Relaxed surfaces of LaYI2Cl4 (Amm2)

Miller indices refer to the conventional cell with roughly a = 8.8 Å, b = 4.2 Å, c = 15.0 Å. A slab's termination, or an adsorbate's site, needn't be the most stable one. Unless it was free, the lattice is the bulk crystal's, which may come from another functional.

A (001) slab (8 Cl, 4 I, 2 La and 2 Y atoms), relaxed in r2SCAN with the first 6 atoms held:
16
Lattice="4.1301 0 0 0 8.7816 0 0 0 27.2823" pbc="T T F"
Cl 0 1.63 11.485
Cl 0 7.152 11.485
I 2.065 4.391 12.757
I 2.065 0 14.525
Cl 0 2.868 15.968
Cl 0 5.913 15.968
I 0 0 7.808
Cl 2.065 2.875 9.249
Cl 2.065 5.906 9.249
La 2.065 0 10.218
Y 0 4.391 10.488
La 0 0 16.93
Y 2.065 4.391 17.199
Cl 2.065 1.614 18.212
Cl 2.065 7.168 18.212
I 0 4.391 19.468

A (104) slab (16 Cl, 8 I, 4 La and 4 Y atoms), relaxed in r2SCAN with the first 16 atoms held:
32
Lattice="4.1301 0 0 2.065 18.7996 0 0 0 31.2147" pbc="T T F"
La 4.13 14.162 13.223
Cl 4.13 11.13 13.323
Cl 2.065 16.124 13.794
I 2.065 0.358 13.999
I 2.065 5.091 14.084
Cl 4.13 8.285 14.409
Y 2.065 10.142 15.005
Cl 2.065 13.08 14.957
La 4.13 5.958 16.355
Cl 4.13 2.926 16.455
Cl 2.065 7.92 16.926
I 4.13 10.954 17.131
I 4.13 15.686 17.216
Cl 4.13 0.081 17.541
Y 2.065 1.938 18.137
Cl 2.065 4.875 18.089
I 4.13 2.908 7.832
Cl 2.065 0.56 10.171
La 2.065 3.594 10.17
Cl 4.13 5.516 10.485
I 2.065 13.304 10.967
Cl 4.13 16.516 11.266
Cl 4.13 2.46 11.884
Y 2.065 18.371 11.871
Cl 2.065 13.537 19.507
La 2.065 16.534 19.464
Cl 4.13 18.485 20.09
I 4.13 2.738 20.26
Cl 2.065 10.714 20.889
Y 4.13 12.552 21.169
Cl 4.13 15.451 21.241
I 2.065 13.166 23.394

A (103) slab (24 Cl, 12 I, 6 La and 6 Y atoms), relaxed in r2SCAN with the first 25 atoms held:
48
Lattice="4.1301 0 0 0 29.5615 0 0 0 31.991" pbc="T T F"
Cl 0 12.399 12.399
I 2.065 6.475 13.795
Cl 0 9.686 13.78
Cl 2.065 14.511 13.817
La 2.065 26.272 13.97
I 2.065 1.76 14.212
Y 2.065 11.596 14.176
Cl 0 28.284 14.33
Cl 2.065 23.267 14.39
I 0 17.343 15.787
Cl 2.065 20.554 15.772
Cl 0 25.379 15.809
La 0 7.578 15.962
I 0 12.628 16.204
Y 0 22.463 16.168
Cl 2.065 9.59 16.322
Cl 0 4.573 16.382
Cl 0 1.86 17.764
Cl 2.065 6.685 17.801
I 2.065 28.211 17.779
La 2.065 18.446 17.954
Y 2.065 3.77 18.159
I 2.065 23.496 18.196
Cl 0 20.458 18.314
Cl 2.065 15.441 18.374
I 0 3.637 7.812
I 2.065 14.435 9.766
La 2.065 4.571 10.063
Cl 0 6.514 10.172
Cl 2.065 1.554 10.386
I 0 25.179 11.818
Cl 2.065 28.404 11.776
Cl 0 3.625 11.887
La 0 15.426 11.992
Cl 2.065 17.372 12.069
Y 0 0.752 12.18
Cl 0 17.584 19.834
La 0 29.294 19.924
Cl 2.065 12.822 20.105
Y 0 14.682 20.144
I 0 4.791 20.186
Cl 2.065 1.739 20.34
Cl 0 26.32 20.289
Cl 2.065 28.409 21.808
Cl 0 23.664 21.969
Y 2.065 25.521 22.05
I 2.065 15.59 22.265
I 0 26.373 24.195
